Relaxed structures: amorphous Fe51Co34B15

A learned potential made each cell by melting and quenching, and DFT then relaxed it at 0 K.

A cell of the glass, with its volume free (B15Co33Fe50), relaxed in r2SCAN:
98
Lattice="10.1552 0 0 0 10.1552 0 0 0 10.1552" pbc="T T T"
B 0.213 4.556 0.049
Fe 0.427 9.077 0.076
Fe 4.27 0.507 0.288
Fe 2.535 6.139 0.396
Fe 8.326 5.211 0.53
B 3.542 2.596 0.554
B 5.911 4.711 0.693
Fe 2.026 0.92 0.913
Co 5.517 2.723 0.892
Co 2.708 8.621 0.859
Co 1.724 3.381 1.138
B 9.673 3.655 1.341
Co 4.688 6.654 1.273
B 4.773 8.788 1.318
B 1.083 7.483 1.36
Fe 10.055 1.467 1.533
Fe 7.887 2.398 1.47
Co 8.2 9.912 1.671
Fe 6.737 7.97 1.777
Fe 0.701 5.512 1.904
Co 5.84 0.316 2.043
Fe 4.102 4.48 1.983
Fe 9.109 7.612 2.001
Co 6.756 5.613 2.279
B 8.393 4.267 2.484
Fe 0.885 9.379 2.452
Fe 3.692 2.132 2.583
Fe 2.814 7.011 2.807
Fe 3.507 9.894 2.758
Fe 6.274 3.285 3.047
B 0.718 7.372 3.102
B 7.242 1.273 3.16
Co 9.993 3.175 3.321
Fe 1.522 1.423 3.442
Fe 4.948 8.081 3.393
Fe 2.109 4.353 3.473
Fe 9.286 0.56 3.633
Co 9.322 5.784 3.566
B 4.306 3.575 3.886
Fe 5.032 5.603 4.04
Fe 7.103 9.447 3.967
Fe 7.352 7.037 4.104
Fe 5.316 1.453 4.335
Co 9.595 8.25 4.403
Co 2.127 8.798 4.437
B 3.24 0.915 4.504
Fe 7.613 4.601 4.557
Co 1.289 6.31 4.625
Fe 7.791 2.104 5.04
Fe 2.747 2.896 5.208
Fe 4.344 9.496 5.225
B 5.861 8.036 5.284
Co 0.096 1.776 5.433
Co 5.467 3.657 5.541
Fe 10.08 4.098 5.512
Co 3.679 7.013 5.472
Co 1.874 0.399 6.032
Co 9.253 6.232 6.033
Fe 9.106 9.996 5.969
Fe 6.428 0.019 6.117
B 4.227 5.157 6.119
Co 6.233 6.093 6.106
Fe 7.767 8.057 6.245
Fe 0.857 8.037 6.339
Fe 3.93 1.403 6.622
Fe 1.866 5.435 6.642
Co 7.736 4.142 6.789
Co 6.344 2.114 7.131
Fe 3.135 8.715 7.104
Co 1.179 2.846 7.178
Co 3.473 3.739 7.317
Co 5.504 8.13 7.298
Fe 8.754 2.091 7.494
Co 5.649 4.59 7.828
B 0.242 6.455 7.774
Fe 0.471 0.334 7.937
Fe 3.856 6.275 7.935
Co 7.655 9.94 8.007
Fe 9.731 4.473 8.051
Fe 8.052 6.126 8.149
Co 9.414 8.267 8.053
Co 4.989 0.084 8.162
B 7.219 7.983 8.327
Co 1.786 7.526 8.607
Co 4.82 2.395 8.832
Co 1.765 4.693 8.885
Co 2.502 9.974 8.927
Fe 2.466 2.221 8.986
Fe 7.171 3.677 9.246
Co 4.145 8.096 9.403
Fe 10.149 2.589 9.527
Fe 6.727 1.28 9.622
Fe 6.147 6.41 9.553
Fe 4.09 4.455 9.712
Fe 8.94 0.47 9.765
Fe 0.03 6.574 9.862
Fe 6.21 9.103 9.893
Co 8.234 7.953 10.036

A cell of the glass, with its volume free (B15Co35Fe52), relaxed in r2SCAN:
102
Lattice="10.3002 0 0 0 10.3002 0 0 0 10.3002" pbc="T T T"
Fe 5.61 4.488 0.14
Fe 10.215 0.569 0.389
Co 7.23 7.928 0.371
Fe 0.777 8.17 0.448
Fe 2.33 0.223 0.461
Fe 7.607 0.612 0.452
Fe 1.682 3.075 0.598
Fe 8.076 5.16 1.017
Co 5.252 6.651 1.03
Fe 4.877 8.987 1.028
Fe 0.783 5.635 1.232
B 9.364 6.851 1.337
Fe 5.044 0.994 1.37
Fe 3.247 5.373 1.376
Co 9.06 8.919 1.366
Fe 6.911 2.935 1.533
Fe 4.235 3.199 1.485
Fe 9.712 3.197 1.608
B 0.826 1.633 1.97
Fe 2.869 7.934 2.103
B 3.39 9.96 2.207
Fe 6.866 9.467 2.319
B 6.773 1.196 2.53
Fe 2.862 1.615 2.532
Fe 0.953 9.77 2.476
Fe 9.014 0.992 2.587
Fe 7.806 6.967 2.748
Fe 6.01 5.029 2.974
Co 0.099 7.482 2.985
Fe 9.7 5.182 3.074
B 4.051 6.244 3.062
Fe 5.528 7.687 3.145
Co 1.332 3.55 3.179
Co 3.724 4.124 3.519
Co 2.049 5.96 3.509
Fe 4.826 0.217 3.641
Co 7.998 3.184 3.566
Fe 5.549 2.581 3.676
Fe 8.734 9.051 3.776
B 1.716 8.06 3.878
Co 0.867 1.335 4.019
B 7.918 5.327 3.985
Fe 2.558 9.897 4.253
Fe 7.193 0.646 4.433
Fe 3.638 7.834 4.682
Co 3.199 2.011 4.822
B 0.688 4.977 4.783
Fe 4.68 5.755 5.002
Co 6.074 9.02 4.953
Fe 9.286 1.491 5.241
Fe 9.271 6.66 5.207
Fe 6.889 6.915 5.221
Fe 0.364 9.099 5.217
Co 9.229 4.092 5.322
B 5.271 1.427 5.406
Co 2.451 4.379 5.522
Fe 6.927 4.601 5.559
Co 1.353 6.885 5.587
Fe 4.818 3.562 5.955
Co 8.343 9.017 6.042
Fe 7.117 2.39 6.063
Co 0.838 2.813 6.081
Fe 4.084 10.164 6.071
Fe 1.51 0.531 6.338
B 7.805 0.531 6.427
Co 4.882 7.765 6.707
Co 0.443 5.197 6.926
Fe 3.208 6.024 6.928
Fe 2.375 8.528 6.944
Fe 2.926 2.309 7.109
Fe 9.653 0.321 7.332
Co 8.441 5.557 7.311
Co 5.759 5.754 7.299
Fe 6.318 9.614 7.345
Co 10.022 7.82 7.355
Fe 5.17 1.638 7.54
Co 9.291 3.041 7.653
Co 7.579 7.687 7.831
Co 6.866 3.696 8.048
B 4.294 9.167 7.977
Co 2.117 4.13 8.244
Co 2.958 0.255 8.317
Co 7.401 1.209 8.269
Co 4.531 3.919 8.272
Fe 1.378 6.662 8.676
Fe 0.935 1.859 8.759
Co 0.95 9.434 8.75
B 9.141 1.196 9.12
Co 5.475 7.946 9.1
B 8.331 4.775 9.152
Co 8.839 9.274 9.2
Co 6.823 6.014 9.326
Fe 3.93 6.073 9.261
Co 5.159 0.085 9.392
Fe 0.025 4.419 9.491
Fe 3.56 2.077 9.608
Co 9.28 6.769 9.584
Fe 3.108 8.353 9.634
Co 5.905 2.302 9.793
Fe 8.357 2.914 9.934
B 3.426 4.105 10.002
B 2.016 5.121 10.006

A cell of the glass, with its volume free (B15Co33Fe50), relaxed in r2SCAN:
98
Lattice="10.1383 0 0 0 10.1383 0 0 0 10.1383" pbc="T T T"
Co 5.642 4.291 0.138
Fe 1.013 8.16 0.345
Fe 0.155 1.998 0.368
Co 2.267 0.379 0.465
B 6.953 9.517 0.481
B 2.791 6.997 0.611
B 5.995 6.123 0.943
B 4.291 3.316 1.128
Fe 0.409 4.452 1.079
Co 3.22 5.046 1.22
Fe 9.233 9.621 1.232
Fe 2.352 2.601 1.306
Fe 6.257 2.212 1.353
Co 9.399 6.838 1.408
Fe 4.922 9.872 1.399
Co 7.711 5.151 1.548
Fe 7.182 7.794 1.597
Co 4.536 7.235 1.664
Co 1.443 6.415 2.039
Fe 8.652 2.401 2.095
Fe 2.65 8.638 2.247
Co 0.891 0.662 2.327
Fe 7.16 0.077 2.389
B 0.658 2.862 2.443
Co 5.13 4.594 2.601
Fe 4.273 2.379 2.931
Co 0.443 8.302 3.046
B 5.502 0.724 3.225
Fe 2.14 4.464 3.232
Fe 9.67 4.602 3.298
Fe 6.218 6.508 3.295
Fe 3.452 0.271 3.631
Co 3.585 6.362 3.59
Fe 8.622 6.86 3.606
B 7.26 8.426 3.581
Co 8.995 9.846 3.639
Fe 7.367 4.168 3.682
Fe 5.143 8.695 3.651
Co 2.087 2.203 3.942
Co 9.884 2.036 4.031
Co 7.248 1.818 4.144
B 5.545 3.366 4.28
Fe 0.92 6.457 4.519
Co 1.098 10.115 4.586
Fe 2.697 8.394 4.96
Fe 7.022 9.736 5.15
Fe 5.143 1.437 5.164
Fe 3.668 3.564 5.212
Co 0.926 4.157 5.189
Fe 5.352 5.319 5.206
B 4.548 7.297 5.191
Fe 6.752 7.343 5.431
Co 8.67 5.487 5.545
Co 9.123 0.68 5.736
Co 8.718 3.06 5.667
Fe 9.63 8.217 5.66
Co 2.915 5.982 5.92
Fe 2.949 0.894 6.011
Co 6.494 3.45 6.123
Co 4.66 9.231 6.151
Fe 0.857 1.998 6.325
B 1.389 7.535 6.318
B 6.757 5.517 6.844
Fe 6.958 1.209 6.918
B 10.107 3.829 6.91
Co 1.203 9.664 6.94
Fe 2.286 3.898 7.147
Co 0.522 5.803 7.071
Fe 5.037 6.868 7.217
Fe 8.344 6.939 7.383
Fe 4.436 2.21 7.464
Fe 6.677 8.631 7.505
Fe 8.734 9.659 7.611
Co 8.38 4.43 7.734
Co 5.024 4.563 7.719
Fe 2.767 7.697 7.83
B 3.275 5.607 7.914
Fe 9.164 2.084 8.016
Co 3.451 0.103 8.157
Fe 0.35 7.888 8.203
B 4.676 8.69 8.2
Co 1.839 1.742 8.558
Fe 6.462 2.782 8.714
Fe 0.575 3.814 8.889
B 1.838 9.359 8.908
Fe 5.825 0.24 8.987
Fe 6.912 5.858 9.068
Co 0.068 0.041 9.262
Fe 3.349 3.811 9.315
Co 1.782 5.844 9.39
Fe 9.456 5.928 9.425
Co 4.289 6.243 9.525
Fe 8.391 8.245 9.55
Fe 5.852 7.984 9.764
Fe 7.948 1.084 9.941
Fe 4.207 1.645 10.026
Fe 8.32 3.629 10.01
Co 3.572 8.65 9.974

A cell of the glass, with its volume free (B15Co35Fe52), relaxed in r2SCAN:
102
Lattice="10.2662 0 0 0 10.2662 0 0 0 10.2662" pbc="T T T"
Fe 9.883 9.827 0.071
Co 5.556 5.027 0.161
Fe 1.856 8.098 0.168
B 7.198 2.044 0.479
Fe 2.604 2.379 0.812
Fe 5.182 2.731 0.762
Co 0.718 4.366 1.043
B 0.66 6.435 0.967
Fe 3.401 4.541 1.076
Co 3.975 6.94 1.129
Fe 7.684 10.26 1.059
Co 4.072 0.708 1.43
Fe 9.046 1.866 1.605
Co 7.289 3.934 1.612
Fe 9.068 5.808 1.585
Fe 8.054 8.015 1.601
Fe 5.572 8.879 1.55
Co 1.052 0.386 1.766
B 0.808 2.463 1.982
Fe 6.178 6.352 2.034
Fe 0.309 8.17 2.092
B 5.295 4.464 2.17
Co 2.09 6.363 2.34
Fe 2.82 9.049 2.343
Fe 6.477 1.482 2.554
Fe 9.489 3.818 2.892
B 3.878 5.424 2.85
B 6.953 9.657 2.918
Fe 1.929 3.864 3.033
Fe 8.949 10.148 3.1
Fe 4.25 3.031 3.166
Fe 2.646 1.245 3.406
Co 4.956 10.112 3.472
Co 7.863 5.813 3.623
Fe 4.177 7.49 3.701
Fe 0.216 5.827 3.841
Co 6.503 7.946 3.833
Co 6.695 3.523 3.871
Co 9.12 7.894 3.856
Fe 0.341 1.893 3.971
Fe 0.894 9.678 4.05
Fe 5.365 5.383 4.198
Co 8.345 1.891 4.424
Co 1.844 7.62 4.378
B 0.668 3.914 4.701
Fe 2.783 5.379 4.778
Co 3.151 9.572 4.908
Fe 6.932 0.208 4.957
B 4.532 3.664 5.147
Fe 4.492 1.433 5.195
Fe 8.786 4.056 5.153
Co 2.492 3.106 5.359
B 8.894 6.195 5.38
B 5.461 7.066 5.508
Fe 9.437 10.165 5.705
Fe 1.631 1.005 5.828
Fe 7.697 8.013 5.848
Co 5.282 9.104 5.816
Fe 6.983 5.593 5.925
Fe 10.207 7.654 5.879
Fe 6.397 3.228 6.225
B 1.829 6.662 6.17
Fe 0.301 5.271 6.304
Co 0.155 2.869 6.47
Fe 4.512 5.304 6.549
Co 3.539 7.63 6.597
Co 1.526 9.064 6.688
Fe 8.261 1.68 6.887
Co 4.179 2.883 7.095
Co 5.763 1.059 7.243
Fe 3.369 0.231 7.266
Co 6.075 7.291 7.444
Co 7.308 9.698 7.418
Fe 2.313 4.847 7.511
Fe 8.356 4.06 7.593
Fe 8.68 6.499 7.674
Co 9.44 8.871 7.817
Co 0.315 0.676 7.957
Fe 1.958 2.421 8.118
Fe 1.164 7.056 8.062
Fe 6.183 5.092 8.23
Fe 5.009 9.126 8.219
B 9.673 2.533 8.337
B 2.742 8.623 8.447
Co 6.305 2.783 8.845
Fe 0.109 4.655 8.778
Fe 3.967 6.714 8.824
B 0.983 9.054 8.766
Co 4.06 1.501 9.148
Co 3.919 3.97 9.103
Co 8.355 1.111 9.222
Co 7.634 8.686 9.47
B 1.935 3.836 9.666
Fe 2.079 0.305 9.783
Fe 5.983 0.452 9.844
Fe 9.748 7.396 9.839
Fe 2.047 5.828 9.888
Co 7.828 5.88 9.892
Co 8.551 3.489 9.951
Co 5.931 7.334 10.017
Fe 0.411 2.192 10.099
Co 3.947 9.119 10.187
